Relaxed structures: I4/mmm In(110) on P4/mcc NbTe4(100)

4 cells of In(110) on 1 of NbTe4(100), with [1-1-1] along [010]; the film is strained by +3.8% and −1.5% in the plane and −1.9% along its normal. The learned potential PET-MAD placed the film on the substrate, for up to three pairs of terminations. DFT then relaxed up to 6 Å on each side of the interface, with the rest of the substrate held and the rest of the film rigid, and the same atoms of each slab alone.

The interface (20 In, 4 Nb and 16 Te atoms), relaxed in r2SCAN+rVV10:
40
Lattice="6.5496 0 0 0 6.8945 0 0 0 35.84" pbc="T T F"
Te 0.634 3.455 6.85
Te 5.909 6.892 6.85
Te 2.062 -0.001 7.933
Te 4.484 3.453 7.931
Nb 6.549 1.731 9.06
Nb 6.548 5.178 9.063
Te 4.402 0.003 9.929
Te 2.148 3.452 9.925
Te 1.03 0.003 11.169
Te 5.516 3.447 11.169
Te 0.912 3.426 13.338
Te 5.638 6.875 13.34
Te 4.424 3.431 14.561
Te 2.125 6.878 14.561
Nb 6.546 1.709 15.492
Nb 0.006 5.152 15.492
Te 2.117 3.419 16.449
Te 4.437 6.866 16.447
Te 5.696 3.378 17.719
Te 0.857 6.825 17.718
In 3.351 2.194 19.69
In 3.217 5.658 19.678
In 0.236 1.995 20.135
In 6.325 5.442 20.135
In 4.797 0.428 22.107
In 1.78 3.887 22.089
In 1.671 0.269 22.25
In 4.901 3.712 22.252
In 0.004 2.009 24.569
In 3.278 2.009 24.569
In 0.004 5.456 24.569
In 3.278 5.456 24.569
In 1.642 0.28 26.86
In 4.917 0.28 26.86
In 1.642 3.727 26.86
In 4.917 3.727 26.86
In 0.005 2.007 29.152
In 3.28 2.007 29.152
In 0.005 5.455 29.152
In 3.28 5.455 29.152

The slab of P4/mcc NbTe4(100) alone (4 Nb and 16 Te atoms), relaxed in r2SCAN+rVV10:
20
Lattice="6.5496 0 0 0 6.8945 0 0 0 24" pbc="T T F"
Te 0.634 3.455 6.642
Te 5.909 6.892 6.642
Te 2.062 -0.001 7.725
Te 4.484 3.453 7.723
Nb 6.549 1.731 8.852
Nb 6.548 5.178 8.855
Te 4.402 0.003 9.72
Te 2.148 3.452 9.717
Te 1.03 0.003 10.961
Te 5.516 3.447 10.961
Te 5.568 0.006 13.083
Te 0.98 3.452 13.081
Te 2.167 0.006 14.315
Te 4.382 3.454 14.315
Nb 0.001 1.729 15.198
Nb 0.001 5.176 15.197
Te 4.47 0.006 16.296
Te 2.083 3.454 16.296
Te 0.651 0.005 17.389
Te 5.901 3.453 17.39

The strained slab of I4/mmm In(110) alone (20 In atoms), relaxed in r2SCAN+rVV10:
20
Lattice="6.5496 0 0 0 6.8945 0 0 0 22.4" pbc="T T F"
In 3.26 1.97 6.509
In 6.535 1.97 6.509
In 3.26 5.417 6.509
In 6.535 5.417 6.509
In 1.622 0.246 8.801
In 4.897 0.246 8.801
In 1.622 3.693 8.801
In 4.897 3.693 8.801
In 3.26 1.969 11.203
In 6.534 1.969 11.203
In 3.26 5.416 11.203
In 6.534 5.416 11.203
In 1.623 0.24 13.494
In 4.898 0.24 13.494
In 1.623 3.687 13.494
In 4.898 3.687 13.494
In 3.261 1.968 15.786
In 6.536 1.968 15.786
In 3.261 5.415 15.786
In 6.536 5.415 15.786
